Relaxed structures: P6/mmm TiB2(0001) on I4/mmm TiAl3(001)

9 cells of TiB2(0001) on 5 of TiAl3(001), with [1-100] along [110]; the film is strained by +2.9% and −0.9% in the plane and +0.0% along its normal. The learned potential PET-MAD placed the film on the substrate, for up to three pairs of terminations. DFT then relaxed up to 6 Å on each side of the interface, with the rest of the substrate held and the rest of the film rigid, and the same atoms of each slab alone.

The interface (45 Al, 72 B and 51 Ti atoms), relaxed in r2SCAN+rVV10:
168
Lattice="3.8156 3.8156 0 -11.4469 7.6313 0 0 0 38.4" pbc="T T F"
Al 0 1.908 7.431
Al -5.726 3.818 7.431
Al -1.91 3.818 7.431
Al 1.906 3.818 7.431
Al -7.631 5.724 7.431
Al -3.816 5.724 7.431
Al 0 5.724 7.431
Al -9.541 7.633 7.431
Al -5.726 7.633 7.431
Al -7.631 9.539 7.431
Al -1.908 1.907 9.53
Al 1.907 1.908 9.53
Ti -3.815 3.814 9.471
Ti 0.001 3.814 9.471
Al -5.724 5.723 9.53
Al -1.908 5.723 9.53
Ti -7.63 7.63 9.471
Ti -3.815 7.63 9.471
Al -5.724 9.539 9.53
Ti -7.63 11.446 9.471
Al 0 1.907 11.617
Al -5.724 3.816 11.616
Al -1.908 3.816 11.616
Al 1.907 3.816 11.616
Al -7.632 5.723 11.617
Al -3.816 5.723 11.617
Al 0 5.723 11.617
Al -9.54 7.632 11.616
Al -5.724 7.632 11.616
Al -7.632 9.538 11.617
Al -0.012 0.012 13.721
Ti 1.907 1.909 13.734
Al -3.816 3.815 13.747
Ti -5.719 5.717 13.731
Al -7.63 7.629 13.671
Al -3.8 7.614 13.719
Ti -5.722 9.537 13.726
Ti -1.918 1.919 13.79
Al 0.003 3.812 13.751
Ti -1.893 5.707 13.786
Al -7.668 5.724 15.76
Al -9.531 7.583 15.764
Al -5.723 7.667 15.763
Al -7.584 9.529 15.76
Al -0.014 1.901 15.866
Al -1.909 3.813 15.915
Al 1.916 3.831 15.868
Al -3.793 5.723 15.861
Al 0.001 5.723 15.917
Al -1.91 7.605 15.863
Al -5.862 5.858 17.618
Al -9.375 9.377 17.628
Ti -7.619 7.62 17.879
Al -5.711 9.527 18.118
Ti -0.166 0.169 18.159
Al -2.213 2.222 18.184
Ti 0.416 3.404 18.219
Ti -4.196 4.189 18.201
Al -1.569 5.374 18.199
Ti -3.627 7.439 18.157
B 1.048 1.491 19.736
B 2.325 2.769 19.735
B -6.11 4.831 19.735
B -4.835 6.107 19.735
B -9.922 7.407 19.747
B -7.409 9.921 19.749
B -0.637 1.923 19.808
B 1.893 4.455 19.807
B -7.823 5.305 19.757
B -3.149 5.676 19.805
B -1.864 6.961 19.804
B -5.307 7.822 19.754
B -3.985 2.724 19.911
B -1.057 3.615 19.912
B -2.727 3.981 19.907
B 0.201 4.872 19.916
B -8.248 6.978 19.936
B -6.981 8.248 19.937
Ti -0.199 0.199 21.386
Ti 0.647 3.169 21.41
Ti -4.429 4.427 21.409
Ti -6.545 6.543 21.418
Ti -3.586 7.398 21.387
Ti -8.684 8.683 21.412
Ti -5.707 9.522 21.427
Ti -2.31 2.309 21.472
Ti -1.475 5.288 21.47
B 1.079 1.468 23.02
B -0.616 1.883 23.029
B -4.012 2.74 23.038
B 2.347 2.736 23.021
B -1.039 3.584 23.038
B -2.742 4.011 23.038
B 1.931 4.43 23.029
B -6.128 4.858 23.021
B 0.23 4.853 23.038
B -7.825 5.277 23.014
B -3.165 5.711 23.029
B -4.86 6.126 23.021
B -8.249 6.978 23.021
B -1.897 6.979 23.029
B -9.95 7.402 23.012
B -5.279 7.823 23.013
B -6.98 8.248 23.021
B -7.403 9.949 23.013
Ti -0.194 0.193 24.622
Ti -2.314 2.313 24.622
Ti 0.654 3.161 24.622
Ti -4.434 4.432 24.622
Ti -1.466 5.28 24.622
Ti -6.554 6.552 24.622
Ti -3.586 7.4 24.622
Ti -8.673 8.672 24.622
Ti -5.706 9.52 24.622
B 1.078 1.466 26.231
B -0.618 1.888 26.231
B -4.009 2.738 26.231
B 2.349 2.736 26.231
B -1.042 3.586 26.231
B -2.738 4.008 26.231
B 1.926 4.434 26.231
B -6.129 4.857 26.231
B 0.229 4.855 26.231
B -7.826 5.279 26.231
B -3.161 5.705 26.231
B -4.858 6.127 26.231
B -8.249 6.977 26.231
B -1.89 6.975 26.231
B -9.946 7.399 26.231
B -5.281 7.825 26.231
B -6.978 8.247 26.231
B -7.401 9.945 26.231
Ti -0.195 0.193 27.821
Ti -2.315 2.313 27.821
Ti 0.653 3.16 27.821
Ti -4.434 4.432 27.821
Ti -1.467 5.28 27.821
Ti -6.554 6.552 27.821
Ti -3.587 7.4 27.821
Ti -8.674 8.672 27.821
Ti -5.706 9.52 27.821
B 1.077 1.466 29.447
B -0.621 1.886 29.447
B -4.01 2.738 29.447
B 2.346 2.734 29.447
B -1.042 3.586 29.447
B -2.741 4.006 29.447
B 1.925 4.433 29.447
B -6.13 4.857 29.447
B 0.226 4.854 29.447
B -7.829 5.278 29.447
B -3.162 5.705 29.447
B -4.861 6.126 29.447
B -8.25 6.977 29.447
B -1.893 6.974 29.447
B -9.949 7.398 29.447
B -5.282 7.825 29.447
B -6.981 8.246 29.447
B -7.402 9.945 29.447
Ti -0.197 0.192 31.004
Ti -2.316 2.312 31.004
Ti 0.651 3.16 31.004
Ti -4.436 4.432 31.004
Ti -1.468 5.28 31.004
Ti -6.556 6.551 31.004
Ti -3.588 7.399 31.004
Ti -8.676 8.671 31.004
Ti -5.708 9.519 31.004

The strained slab of P6/mmm TiB2(0001) alone (72 B and 36 Ti atoms), relaxed in r2SCAN+rVV10:
108
Lattice="3.8156 3.8156 0 -11.4469 7.6313 0 0 0 25.6" pbc="T T F"
B 1.186 1.347 7.231
B -0.497 1.782 7.231
B -3.901 2.619 7.231
B 2.471 2.63 7.231
B -0.933 3.467 7.231
B -2.617 3.902 7.231
B 2.034 4.314 7.231
B -6.021 4.738 7.231
B 0.351 4.75 7.231
B -7.704 5.174 7.231
B -3.053 5.586 7.231
B -4.737 6.022 7.231
B -8.141 6.858 7.231
B -1.769 6.87 7.231
B -9.824 7.294 7.231
B -5.173 7.706 7.231
B -6.856 8.142 7.231
B -7.293 9.826 7.231
Ti -0.079 0.081 8.716
Ti -2.199 2.201 8.716
Ti 0.769 3.048 8.716
Ti -4.319 4.32 8.716
Ti -1.351 5.168 8.716
Ti -6.439 6.44 8.716
Ti -3.471 7.288 8.716
Ti -8.558 8.56 8.716
Ti -5.591 9.408 8.716
B 1.194 1.354 10.361
B -0.505 1.775 10.361
B -3.893 2.626 10.361
B 2.463 2.623 10.361
B -0.925 3.474 10.361
B -2.625 3.895 10.361
B 2.042 4.322 10.361
B -6.013 4.746 10.361
B 0.343 4.743 10.361
B -7.712 5.167 10.361
B -3.045 5.594 10.361
B -4.745 6.015 10.361
B -8.133 6.866 10.361
B -1.777 6.862 10.361
B -9.832 7.286 10.361
B -5.165 7.714 10.361
B -6.864 8.134 10.361
B -7.285 9.834 10.361
Ti -0.079 0.081 11.965
Ti -2.199 2.201 11.965
Ti 0.769 3.049 11.965
Ti -4.319 4.321 11.965
Ti -1.351 5.169 11.965
Ti -6.439 6.44 11.965
Ti -3.471 7.288 11.965
Ti -8.558 8.56 11.965
Ti -5.591 9.408 11.965
B 1.193 1.354 13.574
B -0.503 1.776 13.573
B -3.894 2.626 13.574
B 2.464 2.624 13.573
B -0.927 3.474 13.574
B -2.623 3.896 13.573
B 2.041 4.322 13.574
B -6.014 4.746 13.574
B 0.345 4.744 13.573
B -7.711 5.168 13.573
B -3.046 5.594 13.574
B -4.743 6.016 13.573
B -8.134 6.865 13.574
B -1.775 6.863 13.573
B -9.83 7.287 13.573
B -5.166 7.713 13.574
B -6.863 8.135 13.573
B -7.286 9.833 13.574
Ti -0.08 0.081 15.164
Ti -2.2 2.201 15.164
Ti 0.768 3.049 15.164
Ti -4.319 4.321 15.164
Ti -1.352 5.168 15.164
Ti -6.439 6.44 15.164
Ti -3.471 7.288 15.164
Ti -8.559 8.56 15.164
Ti -5.591 9.408 15.164
B 1.192 1.354 16.79
B -0.506 1.775 16.79
B -3.895 2.626 16.79
B 2.461 2.622 16.79
B -0.927 3.474 16.79
B -2.626 3.894 16.79
B 2.041 4.322 16.79
B -6.015 4.746 16.79
B 0.342 4.742 16.79
B -7.714 5.166 16.79
B -3.047 5.593 16.79
B -4.746 6.014 16.79
B -8.135 6.865 16.79
B -1.778 6.862 16.79
B -9.833 7.286 16.79
B -5.167 7.713 16.79
B -6.866 8.134 16.79
B -7.287 9.833 16.79
Ti -0.081 0.08 18.347
Ti -2.201 2.2 18.347
Ti 0.766 3.048 18.347
Ti -4.321 4.32 18.347
Ti -1.353 5.168 18.347
Ti -6.441 6.44 18.347
Ti -3.473 7.288 18.347
Ti -8.561 8.559 18.347
Ti -5.593 9.407 18.347

The interface (45 Al, 72 B and 51 Ti atoms), relaxed in r2SCAN+rVV10:
168
Lattice="3.8156 3.8156 0 -11.4469 7.6313 0 0 0 38.4" pbc="T T F"
Al -3.818 3.811 7.229
Al -0.002 3.811 7.229
Al -7.633 7.627 7.229
Al -3.818 7.627 7.229
Al -7.633 11.442 7.229
Ti -1.91 1.902 7.333
Ti -5.726 5.718 7.333
Ti -1.91 5.718 7.333
Ti -9.541 9.534 7.333
Ti -5.726 9.534 7.333
Al -0.001 1.909 9.379
Al -1.912 3.814 9.378
Al 1.904 3.814 9.378
Al -7.633 5.724 9.379
Al -3.817 5.724 9.379
Al -0.001 5.724 9.379
Al -9.543 7.63 9.378
Al -5.727 7.63 9.378
Al -1.912 7.63 9.378
Al -7.633 9.54 9.379
Al -1.909 1.908 11.517
Al 1.907 1.908 11.517
Al -5.725 5.723 11.517
Al -1.909 5.723 11.517
Al -5.725 9.539 11.517
Ti 0 0 11.58
Ti -3.816 3.816 11.58
Ti 0 3.815 11.58
Ti -7.632 7.631 11.58
Ti -3.816 7.631 11.58
Al 0.001 1.909 13.692
Al -1.905 3.814 13.693
Al 1.905 3.813 13.692
Al -7.634 5.721 13.692
Al -3.818 5.726 13.693
Al 0.001 5.721 13.693
Al -9.54 7.631 13.698
Al -5.721 7.633 13.692
Al -1.912 7.633 13.693
Al -7.632 9.539 13.698
Al -0.019 0.018 15.784
Ti -1.927 1.927 15.827
Al -3.816 3.816 15.751
Al 0.012 3.803 15.815
Ti -5.706 5.705 15.828
Ti -1.908 5.723 15.835
Al -7.614 7.613 15.782
Al -3.828 7.643 15.816
Ti -9.516 9.515 15.832
Ti -5.747 9.562 15.833
Al 0.001 1.93 17.929
Al -1.877 3.839 17.879
Al 1.885 3.814 17.931
Al -7.634 5.7 17.928
Al -0.024 5.693 17.879
Al -3.792 5.754 17.88
Al -9.541 7.631 17.877
Al -5.699 7.633 17.93
Al -1.94 7.607 17.88
Al -7.631 9.54 17.877
Ti 0.196 3.619 20.141
Ti -1.9 5.716 20.065
Ti -3.996 7.811 20.139
Ti -9.152 9.151 20.115
Ti -6.093 9.909 20.112
Ti -0.591 0.59 20.196
Ti -2.723 2.722 20.169
Ti -4.889 4.888 20.172
Ti -7.022 7.021 20.198
B 0.646 1.902 21.69
B -1.048 2.321 21.686
B -4.442 3.171 21.672
B 1.913 3.169 21.69
B -1.478 4.025 21.68
B -3.171 4.442 21.672
B 1.494 4.864 21.686
B -6.565 5.291 21.686
B -0.21 5.293 21.68
B -8.26 5.711 21.69
B -3.588 6.136 21.681
B -5.292 6.565 21.686
B -8.689 7.416 21.687
B -2.321 7.403 21.68
B -10.371 7.827 21.687
B -5.711 8.26 21.69
B -7.417 8.689 21.687
B -7.828 10.371 21.688
Ti -0.624 0.624 23.301
Ti -2.748 2.748 23.297
Ti 0.217 3.598 23.298
Ti -4.865 4.864 23.298
Ti -1.899 5.714 23.298
Ti -6.99 6.989 23.301
Ti -4.015 7.831 23.298
Ti -9.109 9.108 23.302
Ti -6.136 9.952 23.302
B 0.645 1.9 24.898
B -1.051 2.321 24.898
B -4.442 3.171 24.898
B 1.917 3.17 24.898
B -1.474 4.019 24.898
B -3.171 4.441 24.898
B 1.493 4.867 24.898
B -6.562 5.291 24.898
B -0.203 5.289 24.898
B -8.258 5.713 24.898
B -3.594 6.139 24.898
B -5.291 6.561 24.898
B -8.682 7.411 24.898
B -2.323 7.409 24.898
B -10.378 7.833 24.898
B -5.714 8.259 24.898
B -7.411 8.681 24.898
B -7.834 10.379 24.898
Ti -0.627 0.627 26.507
Ti -2.747 2.747 26.507
Ti 0.221 3.594 26.507
Ti -4.867 4.866 26.507
Ti -1.899 5.714 26.507
Ti -6.986 6.986 26.507
Ti -4.019 7.834 26.507
Ti -9.106 9.106 26.507
Ti -6.139 9.954 26.507
B 0.645 1.898 28.106
B -1.051 2.322 28.105
B -4.442 3.17 28.106
B 1.917 3.17 28.105
B -1.475 4.018 28.106
B -3.171 4.441 28.105
B 1.493 4.866 28.106
B -6.562 5.29 28.106
B -0.203 5.289 28.105
B -8.258 5.713 28.105
B -3.594 6.138 28.106
B -5.291 6.561 28.105
B -8.682 7.41 28.106
B -2.323 7.409 28.105
B -10.378 7.833 28.105
B -5.714 8.258 28.106
B -7.41 8.681 28.105
B -7.834 10.377 28.106
Ti -0.628 0.625 29.739
Ti -2.748 2.745 29.739
Ti 0.22 3.593 29.739
Ti -4.868 4.865 29.739
Ti -1.9 5.713 29.739
Ti -6.987 6.984 29.739
Ti -4.02 7.832 29.739
Ti -9.107 9.104 29.739
Ti -6.14 9.952 29.739
B 0.641 1.894 31.219
B -1.05 2.324 31.218
B -4.446 3.166 31.219
B 1.918 3.172 31.218
B -1.479 4.014 31.219
B -3.17 4.444 31.218
B 1.489 4.862 31.219
B -6.566 5.286 31.219
B -0.202 5.292 31.218
B -8.257 5.716 31.218
B -3.599 6.134 31.219
B -5.29 6.564 31.218
B -8.686 7.405 31.219
B -2.322 7.412 31.218
B -10.377 7.836 31.218
B -5.718 8.253 31.219
B -7.409 8.684 31.218
B -7.838 10.373 31.219

The strained slab of P6/mmm TiB2(0001) alone (72 B and 36 Ti atoms), relaxed in r2SCAN+rVV10:
108
Lattice="3.8156 3.8156 0 -11.4469 7.6313 0 0 0 25.6" pbc="T T F"
Ti -0.627 0.627 7.294
Ti -2.747 2.747 7.294
Ti 0.221 3.595 7.294
Ti -4.866 4.866 7.294
Ti -1.899 5.715 7.294
Ti -6.986 6.986 7.294
Ti -4.018 7.834 7.294
Ti -9.106 9.106 7.294
Ti -6.138 9.954 7.294
B 0.646 1.9 8.812
B -1.052 2.322 8.812
B -4.441 3.172 8.813
B 1.916 3.17 8.813
B -1.474 4.019 8.812
B -3.171 4.441 8.812
B 1.494 4.867 8.813
B -6.561 5.291 8.813
B -0.204 5.29 8.813
B -8.259 5.713 8.813
B -3.594 6.139 8.813
B -5.291 6.561 8.813
B -8.681 7.411 8.813
B -2.324 7.409 8.813
B -10.379 7.833 8.812
B -5.713 8.259 8.813
B -7.411 8.681 8.813
B -7.833 10.379 8.813
Ti -0.627 0.627 10.428
Ti -2.747 2.747 10.428
Ti 0.221 3.595 10.428
Ti -4.866 4.867 10.428
Ti -1.899 5.714 10.428
Ti -6.986 6.986 10.428
Ti -4.018 7.834 10.428
Ti -9.106 9.106 10.428
Ti -6.138 9.954 10.428
B 0.646 1.9 12.027
B -1.051 2.322 12.026
B -4.442 3.172 12.027
B 1.917 3.17 12.026
B -1.474 4.02 12.027
B -3.171 4.441 12.026
B 1.493 4.868 12.027
B -6.562 5.292 12.027
B -0.203 5.289 12.026
B -8.258 5.713 12.026
B -3.594 6.139 12.027
B -5.291 6.561 12.026
B -8.682 7.411 12.027
B -2.323 7.409 12.026
B -10.378 7.833 12.026
B -5.714 8.259 12.027
B -7.41 8.681 12.026
B -7.834 10.379 12.027
Ti -0.627 0.627 13.635
Ti -2.747 2.747 13.635
Ti 0.221 3.595 13.635
Ti -4.866 4.866 13.635
Ti -1.899 5.714 13.635
Ti -6.986 6.986 13.635
Ti -4.019 7.834 13.635
Ti -9.106 9.106 13.635
Ti -6.138 9.954 13.635
B 0.645 1.898 15.234
B -1.051 2.322 15.234
B -4.442 3.17 15.234
B 1.917 3.17 15.234
B -1.474 4.018 15.234
B -3.171 4.442 15.234
B 1.493 4.866 15.234
B -6.562 5.29 15.234
B -0.203 5.29 15.234
B -8.258 5.714 15.234
B -3.594 6.138 15.234
B -5.29 6.561 15.234
B -8.682 7.41 15.234
B -2.323 7.409 15.234
B -10.378 7.833 15.234
B -5.714 8.258 15.234
B -7.41 8.681 15.234
B -7.834 10.378 15.234
Ti -0.628 0.625 16.867
Ti -2.748 2.745 16.867
Ti 0.22 3.593 16.867
Ti -4.868 4.865 16.867
Ti -1.9 5.713 16.867
Ti -6.987 6.985 16.867
Ti -4.02 7.832 16.867
Ti -9.107 9.104 16.867
Ti -6.139 9.952 16.867
B 0.641 1.894 18.347
B -1.05 2.325 18.346
B -4.446 3.166 18.347
B 1.918 3.172 18.346
B -1.478 4.014 18.347
B -3.17 4.444 18.346
B 1.489 4.862 18.347
B -6.566 5.286 18.347
B -0.202 5.292 18.346
B -8.257 5.716 18.346
B -3.598 6.134 18.347
B -5.289 6.564 18.346
B -8.686 7.406 18.347
B -2.322 7.412 18.346
B -10.377 7.836 18.346
B -5.718 8.254 18.347
B -7.409 8.684 18.346
B -7.838 10.373 18.347

The interface (45 Al, 72 B and 51 Ti atoms), relaxed in r2SCAN+rVV10:
168
Lattice="3.8156 3.8156 0 -11.4469 7.6313 0 0 0 38.4" pbc="T T F"
Al 0 1.908 7.228
Al -5.726 3.818 7.228
Al -1.91 3.818 7.228
Al 1.906 3.818 7.228
Al -7.631 5.724 7.228
Al -3.816 5.724 7.228
Al 0 5.724 7.228
Al -9.541 7.633 7.228
Al -5.726 7.633 7.228
Al -7.631 9.539 7.228
Al -1.908 1.907 9.326
Al 1.907 1.908 9.326
Ti -3.815 3.814 9.268
Ti 0.001 3.814 9.268
Al -5.724 5.723 9.326
Al -1.908 5.723 9.326
Ti -7.63 7.63 9.268
Ti -3.815 7.63 9.268
Al -5.724 9.539 9.326
Ti -7.63 11.446 9.268
Al 0 1.907 11.414
Al -5.724 3.816 11.413
Al -1.908 3.816 11.413
Al 1.907 3.816 11.413
Al -7.632 5.723 11.414
Al -3.816 5.723 11.414
Al 0 5.723 11.414
Al -9.54 7.632 11.413
Al -5.724 7.632 11.413
Al -7.632 9.538 11.414
Ti -1.902 1.912 13.519
Ti 1.901 1.902 13.527
Ti -5.731 5.716 13.523
Ti -1.907 5.724 13.514
Ti -5.718 9.543 13.529
Al -3.815 3.816 13.572
Al 0.003 3.819 13.574
Al 3.813 3.811 13.58
Al -7.63 7.633 13.581
Al -3.82 7.626 13.577
Al -0.007 1.906 15.675
Al -1.9 3.83 15.663
Al 1.901 3.808 15.671
Al -7.629 5.722 15.681
Al -3.829 5.712 15.665
Al 0.015 5.733 15.663
Al -9.54 7.631 15.685
Al -5.721 7.633 15.676
Al -1.914 7.617 15.667
Al -7.631 9.539 15.682
Ti 0 0.024 17.81
Al -1.948 1.889 17.833
Ti -3.816 3.81 17.772
Ti -0.015 3.816 17.785
Al -1.914 5.709 17.816
Ti -7.641 7.609 17.815
Ti -3.795 7.626 17.798
Al 1.952 1.964 17.87
Al -5.673 5.751 17.85
Al -5.777 9.48 17.877
Ti -1.339 3.239 20.143
Ti 1.673 4.036 20.117
Ti -3.478 5.375 20.116
Ti -0.446 6.168 20.122
Ti -5.58 7.493 20.121
Ti -7.672 9.58 20.124
Ti 0.802 1.111 20.18
Ti -6.399 4.495 20.162
Ti -8.534 6.614 20.187
B -0.899 1.529 21.695
B -2.59 1.95 21.681
B 2.073 2.376 21.692
B 0.37 2.802 21.693
B 3.34 3.645 21.703
B -3.018 3.656 21.683
B -4.713 4.068 21.685
B -0.044 4.498 21.687
B -1.748 4.925 21.68
B -5.141 5.774 21.686
B -6.834 6.195 21.702
B -2.169 6.615 21.685
B -10.226 7.043 21.708
B -3.871 7.041 21.694
B -7.255 7.893 21.707
B -8.951 8.312 21.708
B -4.286 8.737 21.7
B -5.986 9.162 21.695
Ti 0.796 1.108 23.316
Ti -1.324 3.228 23.309
Ti 1.646 4.074 23.314
Ti -6.406 4.495 23.311
Ti -3.442 5.347 23.31
Ti -0.472 6.191 23.308
Ti -8.528 6.617 23.317
Ti -5.561 7.465 23.318
Ti -7.681 9.585 23.321
B -0.897 1.531 24.91
B -2.594 1.953 24.91
B 2.07 2.379 24.91
B 0.374 2.801 24.91
B 3.341 3.649 24.91
B -3.017 3.651 24.91
B -4.714 4.073 24.91
B -0.049 4.499 24.91
B -1.746 4.921 24.91
B -5.137 5.771 24.91
B -6.834 6.193 24.91
B -2.169 6.619 24.91
B -10.224 7.043 24.91
B -3.866 7.04 24.91
B -7.257 7.89 24.91
B -8.953 8.312 24.91
B -4.289 8.738 24.91
B -5.986 9.16 24.91
Ti 0.798 1.106 26.519
Ti -1.322 3.226 26.519
Ti 1.646 4.074 26.519
Ti -6.409 4.498 26.519
Ti -3.442 5.346 26.519
Ti -0.474 6.194 26.519
Ti -8.529 6.618 26.519
Ti -5.561 7.465 26.519
Ti -7.681 9.585 26.519
B -0.897 1.53 28.118
B -2.594 1.953 28.118
B 2.07 2.378 28.118
B 0.374 2.801 28.118
B -3.017 3.649 28.118
B 3.342 3.649 28.118
B -4.713 4.073 28.118
B -0.05 4.497 28.118
B -1.746 4.921 28.118
B -5.137 5.769 28.118
B -6.833 6.193 28.118
B -2.169 6.617 28.118
B -10.225 7.041 28.118
B -3.866 7.041 28.118
B -7.257 7.889 28.118
B -8.953 8.312 28.118
B -4.289 8.737 28.118
B -5.985 9.161 28.118
Ti 0.797 1.104 29.751
Ti -1.323 3.224 29.751
Ti 1.645 4.072 29.751
Ti -6.41 4.496 29.751
Ti -3.443 5.344 29.751
Ti -0.475 6.192 29.751
Ti -8.53 6.616 29.751
Ti -5.563 7.464 29.751
Ti -7.682 9.584 29.751
B -0.902 1.525 31.231
B -2.593 1.956 31.23
B 2.066 2.373 31.231
B 0.375 2.804 31.23
B -3.021 3.645 31.231
B 3.343 3.652 31.23
B -4.712 4.075 31.23
B -0.054 4.493 31.231
B -1.745 4.923 31.23
B -5.141 5.765 31.231
B -6.832 6.195 31.23
B -2.173 6.613 31.231
B -10.229 7.037 31.231
B -3.865 7.043 31.23
B -7.261 7.885 31.231
B -8.952 8.315 31.23
B -4.293 8.733 31.231
B -5.984 9.163 31.23
